Relaxed surfaces of Mg2SnSiP4 (I-4)

Miller indices refer to the conventional cell with roughly a = 5.8 Å, c = 11.0 Å. A slab's termination, or an adsorbate's site, needn't be the most stable one. Unless it was free, the lattice is the bulk crystal's, which may come from another functional.

A (101) slab (12 Mg, 24 P, 6 Si and 6 Sn atoms), relaxed in r2SCAN+rVV10 with the first 22 atoms held:
48
Lattice="5.7847 0 0 0 12.2862 0 0 0 29.6303" pbc="T T F"
Mg 2.892 3.419 11.781
Mg 0 9.563 11.781
P 4.467 1.515 12.263
P 1.575 7.658 12.263
Mg 0 5.81 13.057
Mg 2.892 11.953 13.057
P 1.57 3.96 13.854
P 4.462 10.103 13.854
Sn 0 2.058 14.332
Sn 2.892 8.201 14.332
P 1.318 0.036 15.033
P 4.21 6.18 15.033
Si 2.892 4.448 15.608
Si 0 10.591 15.608
P 4.215 2.719 16.179
P 1.323 8.862 16.179
Mg 2.892 0.696 16.884
Mg 0 6.839 16.884
P 1.575 4.934 17.367
P 4.467 11.077 17.367
Mg 0 3.086 18.16
Mg 2.892 9.229 18.16
P 0.618 11.226 7.601
Mg 0.201 8.709 8.375
Mg 3.638 2.548 8.515
P 1.579 6.567 8.572
P 4.849 0.166 8.694
Sn 5.591 4.703 8.992
Sn 2.687 10.981 9.231
P 1.408 2.734 9.841
P 4 8.89 9.868
Si 2.782 7.049 10.438
Si 0.151 1.004 10.591
P 4.24 5.444 11.067
P 1.367 11.577 11.236
P 1.522 1.215 18.954
P 4.447 7.36 18.969
Sn 2.872 5.417 19.445
Sn 0.048 11.512 19.47
Si 3.28 1.603 20.179
P 1.371 9.511 20.184
P 4.313 3.495 20.295
Si 5.763 7.78 20.782
P 1.127 5.874 21.247
P 4.383 0.111 21.341
Mg 3.346 10.137 21.638
Mg 2.938 6.976 22.428
P 4.834 8.425 22.704

A (103) slab (16 Mg, 32 P, 8 Si and 8 Sn atoms), relaxed in r2SCAN+rVV10 with the first 22 atoms held:
64
Lattice="10.6316 0 0 3.1475 11.1331 0 0 0 26.5777" pbc="T T F"
P 4.85 3.004 11.225
P 6.424 8.57 11.225
Mg 7.099 4.004 11.757
Mg 8.673 9.571 11.757
P 8.765 2.159 12.155
P 10.339 7.725 12.155
Si 10.841 2.946 12.523
Si 12.415 8.513 12.523
P 1.571 1.192 12.888
P 3.145 6.759 12.888
Sn 3.952 1.889 13.289
Sn 5.525 7.455 13.289
P 6.915 5.431 13.823
P 8.488 10.998 13.823
Mg 7.694 0.831 14.055
Mg 9.267 6.397 14.055
P 10.761 4.338 14.289
P 12.334 9.905 14.289
Mg 2.378 5.339 14.821
Mg 3.952 10.906 14.821
P 4.044 3.494 15.219
P 5.618 9.06 15.219
P 7.331 8.152 7.69
P 9.303 1.626 7.917
P 5.172 3.789 7.967
P 11.272 7.169 8.017
Sn 5.414 9.682 8.018
Mg 7.722 3.549 8.239
Mg 9.606 9.04 8.296
Mg 0.8 2.448 8.825
Mg 2.893 7.87 8.809
P 2.791 0.873 8.882
P 4.72 5.78 9.012
Si 4.82 1.846 9.352
Si 6.629 7.005 9.474
P 6.197 0.013 9.744
P 8.085 5.403 9.935
Sn 8.641 0.641 10.082
Sn 10.445 6.207 10.116
P 13.186 9.666 10.732
P 11.68 4.083 10.76
Mg 3.377 5.02 11.02
Mg 4.901 10.677 10.966
Si 6.058 4.32 15.613
Si 7.69 9.864 15.581
P 7.514 2.6 16.039
P 8.957 8.022 16.055
Sn 11.315 8.874 16.341
Sn 9.929 3.272 16.405
P 2.305 7.032 16.683
P 0.821 1.299 16.943
Mg 3.233 2.216 17.243
Mg 4.641 7.76 17.162
P 4.517 0.024 17.44
Mg 6.899 0.805 17.622
P 5.591 5.433 17.582
Si 1.867 5.385 17.983
Mg 8.282 6.414 17.969
Si 3.198 10.778 18.149
P 10.38 4.772 18.435
P 11.704 10.273 18.433
P 3.789 4.402 18.628
Sn 6.94 9.223 18.938
P 4.426 9.34 19.222

A (125) slab (14 Mg, 28 P, 7 Si and 7 Sn atoms), relaxed in r2SCAN+rVV10 with the first 22 atoms held:
56
Lattice="10.6316 0 0 2.7627 10.2663 0 0 0 26.1263" pbc="T T F"
P 4.758 4.25 10.98
Sn 2.378 3.452 11.074
P 6.899 7.657 11.098
Mg 4.546 6.744 11.489
P 6.2 0.89 11.734
Mg 6.714 10.036 11.905
P 8.196 3.912 12.145
Si 6.12 3.061 12.32
P 10.668 7.151 12.641
Sn 8.288 6.353 12.735
P 10.046 0.291 12.76
Mg 10.456 9.644 13.151
P 1.479 3.79 13.395
Mg 9.862 2.67 13.566
P 3.474 6.813 13.806
Si 12.03 5.961 13.982
P 5.947 10.051 14.303
P 5.325 3.191 14.421
Sn 3.567 9.253 14.397
Mg 2.972 2.278 14.812
P 7.389 6.69 15.057
Mg 5.141 5.57 15.228
P 5.7 1.434 7.573
P 6.54 7.726 7.576
P 3.243 4.922 7.736
Sn 4.22 7.114 8.268
Mg 3.836 0.001 8.364
Mg 5.514 3.613 8.697
P 9.754 8.081 8.684
P 9.541 0.931 9.048
Mg 10.063 3.345 8.981
P 1.519 4.794 9.105
Sn 7.06 0.341 9.304
Si 7.897 7.011 9.273
P 8.052 4.612 9.778
Mg 11.378 6.988 10.176
P 2.988 8.147 10.156
P 2.303 0.953 10.366
Si 0.234 0.095 10.594
P 9.376 9.695 15.414
Si 7.296 8.847 15.724
P 9.083 2.727 16.01
Sn 6.704 1.819 16.07
P 11.232 5.95 16.142
Mg 11.098 8.379 16.539
Mg 8.723 5.242 16.599
Si 10.692 1.47 16.778
P 2.695 9.538 16.837
P 1.949 2.375 17.229
P 4.297 5.589 17.711
Mg 4.684 8.069 17.658
Si 6.165 4.454 17.877
P 6.991 8.778 17.906
Mg 3.849 0.93 18.042
Sn 1.807 4.845 18.155
P 5.911 2.314 18.388

A (233) slab (14 Mg, 28 P, 7 Si and 7 Sn atoms), relaxed in r2SCAN+rVV10 with the first 19 atoms held:
56
Lattice="10.6316 0 0 3.9516 11.6333 0 0 0 24.3259" pbc="T T F"
Mg 10.247 6.619 10.567
P 7.302 3.268 10.755
Si 6.505 5.365 10.934
P 3.524 1.718 11.236
Sn 2.763 4.111 11.301
P 10.721 0.541 11.559
Mg 9.652 2.857 11.667
P 10.766 10.918 11.651
Mg 5.91 1.604 12.034
P 6.917 9.887 12.222
Si 2.168 0.35 12.4
P 3.139 8.336 12.703
Sn 13.009 10.73 12.767
P 10.336 7.159 13.025
P 6.43 5.903 13.118
Mg 9.267 9.476 13.133
Mg 5.525 8.222 13.5
P 2.581 4.872 13.688
Si 12.415 6.969 13.867
P 5.281 2.458 6.961
P 9.267 3.37 6.973
P 1.661 1.389 7.56
Mg 4.958 4.552 8.044
Sn 7.393 2.031 8.114
Si 10.996 2.877 8.231
P 12.284 11.415 8.321
P 4.981 9.189 8.45
P 8.882 10.406 8.495
Mg 3.928 1.118 8.675
Mg 8.705 4.712 8.893
Mg 4.112 11.456 8.97
P 11.692 8.173 9.37
Si 10.857 10.203 9.503
Sn 7.05 9.242 9.71
P 7.792 6.758 9.797
P 11.147 4.214 10.08
Mg 3.462 8.088 10.063
P 4.388 5.661 10.154
P 9.352 3.31 14.285
Sn 8.616 5.767 14.274
P 2.273 0.971 14.584
P 5.78 2.064 14.608
Mg 1.153 3.146 14.663
Mg 5 4.555 14.655
Si 7.878 1.806 14.87
P 12.644 11.425 15.276
Mg 4.484 11.213 15.522
P 8.965 9.876 15.698
Mg 11.355 9.297 16.009
P 12.322 7.043 16.1
Si 7.389 8.438 16.092
P 5.312 8.97 16.085
Sn 4.247 0.692 16.25
P 7.743 6.319 16.681
P 5.831 5.338 16.967
Sn 4.012 7.169 17.332

A (215) slab (14 Mg, 28 P, 7 Si and 7 Sn atoms), relaxed in r2SCAN+rVV10 with the first 21 atoms held:
56
Lattice="10.6316 0 0 -2.7627 10.2663 0 0 0 25.702" pbc="T T F"
Mg 4.336 1.565 10.899
P -0.182 5.777 10.876
P 1.951 2.365 10.997
Si 3.742 8.54 11.314
P 1.663 9.385 11.488
Sn 5.91 5.249 11.729
P 3.667 6.367 11.896
Mg 8.078 1.957 12.145
P 5.728 2.877 12.537
Mg 7.484 8.932 12.56
P 5.098 9.731 12.658
Si -0.979 5.64 12.976
P 7.574 6.485 13.149
Sn 1.189 2.348 13.391
P 9.577 3.467 13.557
Mg 0.594 9.323 13.806
Mg 2.763 6.031 14.222
P -1.756 10.243 14.199
P 0.377 6.831 14.32
Si 4.931 2.74 14.637
P 2.852 3.585 14.811
P 0.458 8.107 7.526
Mg 3.39 0.367 7.648
P 1.68 2.316 7.632
Sn 7.765 0.598 7.9
Mg 2.644 7.096 8.046
P 2.859 4.214 8.169
P 5.433 1.626 8.505
Si 4.969 3.708 8.565
P 4.401 8.595 9.148
P 6.556 5.171 9.22
Mg 6.715 7.768 9.228
Mg 8.925 4.299 9.529
Si 0.629 1.394 9.55
P 9.081 1.864 9.75
Sn 0.03 8.172 9.969
P -2.19 9.399 10.155
Mg 2.132 4.803 10.623
P 4.851 0.549 15.097
Sn 4.294 9.68 15.07
Mg 6.514 6.234 15.573
P 4.203 7.281 15.843
Mg 8.716 3.011 15.992
P 6.231 3.788 16.074
P 1.44 0.693 16.343
Si 7.593 9.633 16.499
P 8.523 0.532 16.688
Sn -0.487 6.583 16.766
Mg 1.386 3.473 16.995
P 7.84 7.599 17.185
Mg 3.757 0.009 17.256
Si 2.894 6.803 17.535
P -0.779 4.354 17.719
Sn 4.504 3.091 17.805
P 1.186 7.957 18.19
P 3.014 4.917 18.624

A (103) slab (8 Mg, 16 P, 4 Si and 4 Sn atoms), relaxed in r2SCAN+rVV10 with the first 12 atoms held:
32
Lattice="5.7847 0 0 -2.8924 10.2305 0 0 0 26.1766" pbc="T T F"
Mg 0 1.853 10.991
P 1.575 3.85 11.225
Mg 0 5.742 11.757
P 1.323 7.847 12.155
Si 0 9.631 12.523
P 4.21 1.188 12.888
Sn 2.892 3.289 13.289
P -1.323 5.176 13.823
Mg 2.892 7.177 14.055
P -1.318 9.174 14.289
Mg 0 0.836 14.821
P 1.323 2.941 15.219
Sn -0.445 3.448 6.903
P 1.759 4.509 7.524
P 1.749 8.691 7.978
Mg 0.428 6.587 8.2
Mg 3.223 0.215 8.94
P 4.281 2.487 9.071
Si 2.895 4.212 9.428
P -1.558 6.032 9.794
Sn 2.849 8.148 10.105
P -1.366 10.05 10.78
Si 0.002 4.672 15.609
P 1.35 6.486 16.138
Sn -0.059 8.617 16.378
P 4.094 0.497 16.739
Mg 2.683 2.575 17.259
P -1.006 3.993 17.577
Mg 3.337 6.424 17.763
Si 0.056 0.464 17.986
P -1.634 8.828 18.422
P 0.468 2.576 18.679

A (111) slab (12 Mg, 24 P, 6 Si and 6 Sn atoms), relaxed in r2SCAN+rVV10 with the first 19 atoms held:
48
Lattice="8.1809 0 0 -4.0904 11.5853 0 0 0 25.5241" pbc="T T F"
P 2.042 6.367 10.71
Mg 2.045 1.813 10.987
Si 6.136 1.813 10.987
P -0.178 2.99 11.427
P 4.269 2.987 11.434
Mg 0 10.141 11.944
Sn 4.09 10.141 11.944
P 2.049 11.564 12.29
P -2.049 11.438 12.624
Mg -2.045 6.884 12.9
Si 2.045 6.884 12.9
P 0.178 8.058 13.348
P 3.912 8.061 13.341
Mg 0 3.626 13.857
Sn 4.09 3.626 13.857
P 2.049 5.049 14.204
P 6.132 4.923 14.537
Si 2.045 0.369 14.814
Mg 6.136 0.369 14.814
P 3.912 4.794 7.345
Sn 4.131 0.085 7.552
P 0.238 4.747 7.553
Si 2.163 3.634 7.724
Mg 6.116 3.555 7.67
P 2.162 1.548 8.398
Mg 0.078 0.306 8.517
P 6.054 1.307 8.786
Mg 2.031 8.387 9.341
P -0.134 9.681 9.323
P 4.312 9.545 9.396
Si -1.926 8.489 9.483
Mg 4.008 5.013 9.907
Sn 0.009 5.096 10.029
P -2.096 6.486 10.297
P 3.943 1.548 15.191
P 0.211 1.563 15.291
Mg 4.253 8.844 15.768
Sn 0.2 8.89 15.816
P 5.071 6.15 16.135
P -1.903 10.256 16.236
P 2.216 10.094 16.482
Mg 2.455 5.485 16.753
Si -1.297 5.507 17.213
Sn 0.621 2.729 17.446
Mg 4.428 2.691 17.393
P 0.37 6.854 17.364
P 6.638 3.608 18.272
P 2.491 3.658 18.566

A (231) slab (28 Mg, 56 P, 14 Si and 14 Sn atoms), relaxed in r2SCAN+rVV10 with the first 42 atoms held:
112
Lattice="6.7899 0 0 -2.518 33.6582 0 0 0 25.4416" pbc="T T F"
Mg 3.998 10.992 10.731
Mg 2.739 27.821 10.731
P 1.655 10.006 10.982
P 0.396 26.835 10.982
Sn 0 0.994 11.128
Sn -1.259 17.823 11.128
P 4.4 0.306 11.484
Si 1.533 7.825 11.525
P 3.141 17.135 11.484
Si 0.274 24.654 11.525
P 6.196 7.113 11.699
P 4.937 23.942 11.699
P 0.673 13.876 11.933
Mg 3.067 14.656 11.921
P -0.586 30.705 11.933
Mg 1.808 31.485 11.921
Mg 5.859 4.658 12.318
Mg 4.6 21.487 12.318
P 3.517 3.672 12.569
P 2.258 20.501 12.569
Sn 0.603 11.489 12.715
Sn -0.656 28.318 12.715
Si 3.395 1.491 13.112
P 5.003 10.801 13.071
Si 2.136 18.32 13.112
P 3.744 27.63 13.071
P 1.267 0.779 13.286
P 0.008 17.608 13.286
P 2.534 7.542 13.52
Mg 4.928 8.322 13.508
P 1.275 24.371 13.52
Mg 3.669 25.151 13.508
Mg -0.328 15.153 13.905
Mg -1.587 31.983 13.905
P 4.119 14.167 14.156
P 2.86 30.996 14.156
Sn 2.464 5.155 14.302
Sn 1.205 21.984 14.302
P 0.074 4.467 14.658
Si 3.998 11.986 14.699
P -1.185 21.296 14.658
Si 2.739 28.816 14.699
P 2.009 32.982 6.936
Mg 4.329 32.268 7.475
P 4.494 22.68 7.648
P 5.81 5.873 7.666
Sn 3.29 12.952 7.851
Mg 1.452 5.409 8.108
Mg 0.125 22.137 8.121
P 0.75 13.138 8.199
P -0.85 30.058 8.158
P 3.292 3.192 8.272
P 1.976 20.022 8.348
Sn 1.437 31.104 8.288
P 4.788 9.843 8.59
P 3.527 26.651 8.594
Si 5.215 4.072 8.699
Si 3.91 20.897 8.745
Mg 3.571 0.726 9.034
Mg 0.224 10.824 8.989
Mg -1.036 27.514 9.017
P -0.366 16.388 9.252
Mg 1.783 17.671 9.412
P -1.31 33.235 9.447
Sn 4.979 7.586 9.499
Sn 3.728 24.368 9.492
Si -0.282 14.179 9.892
P 1.317 23.539 9.873
P 2.628 6.633 9.958
Si -1.617 31.079 10.012
P 4.352 13.512 10.109
P 3.019 30.3 10.059
P -0.043 3.389 10.188
P -1.315 20.245 10.19
Mg 2.44 4.144 10.47
Mg 1.144 21.089 10.524
P 1.836 11.284 14.897
P 0.543 28.238 14.941
P 4.5 1.151 14.973
Mg 0.089 2.045 15.047
P 3.239 17.972 15.026
Mg -1.099 18.809 15.288
Mg 1.512 8.803 15.549
Si 4.414 22.915 15.602
Mg 0.63 25.662 15.587
P -1.782 24.95 15.729
Sn 2.995 15.574 15.861
Sn 1.751 32.515 15.916
P 6.047 7.611 15.952
Si 5.916 5.357 16.425
Mg 0.235 12.481 16.416
P 0.532 14.988 16.369
Mg -1.174 29.531 16.423
P -0.786 32.173 16.448
P 3.786 4.708 16.509
P 2.449 22.455 16.559
P 4.708 11.621 16.821
P 3.385 28.536 16.792
Sn 4.428 9.119 17.114
Mg 3.928 2.216 17.156
P 1.328 2.305 17.346
Si -0.679 16.623 17.349
Si 0.494 0.225 17.383
Mg 2.462 18.209 17.406
P 1.736 24.298 17.455
P 0.004 18.598 17.674
Sn 3.763 26.009 17.704
Mg 2.096 5.972 17.868
P 2.292 8.479 17.993
P 4.072 16.155 18.046
P 2.744 33.534 18.048
P 0.18 4.142 18.185
